Relaxed surfaces of TiC (Pm-3m)

Miller indices refer to the conventional cell with roughly a = 2.7 Å. A slab's termination, or an adsorbate's site, needn't be the most stable one. Unless it was free, the lattice is the bulk crystal's, which may come from another functional.

A (100) slab (6 C and 6 Ti atoms, net moment 1.3 μB), relaxed in r2SCAN with the first 4 atoms held:
12
Lattice="2.7088 0 0 0 2.7088 0 0 0 29.5983" pbc="T T F"
C 1.354 1.354 12.768
Ti 0 0 14.122
C 1.354 1.354 15.476
Ti 0 0 16.831
C 1.354 1.354 8.476
Ti 0 0 8.795
C 1.354 1.354 9.975
Ti 0 0 11.518
C 1.354 1.354 18.319
Ti 0 0 19.321
C 1.354 1.354 21.188
Ti 0 0 21.856
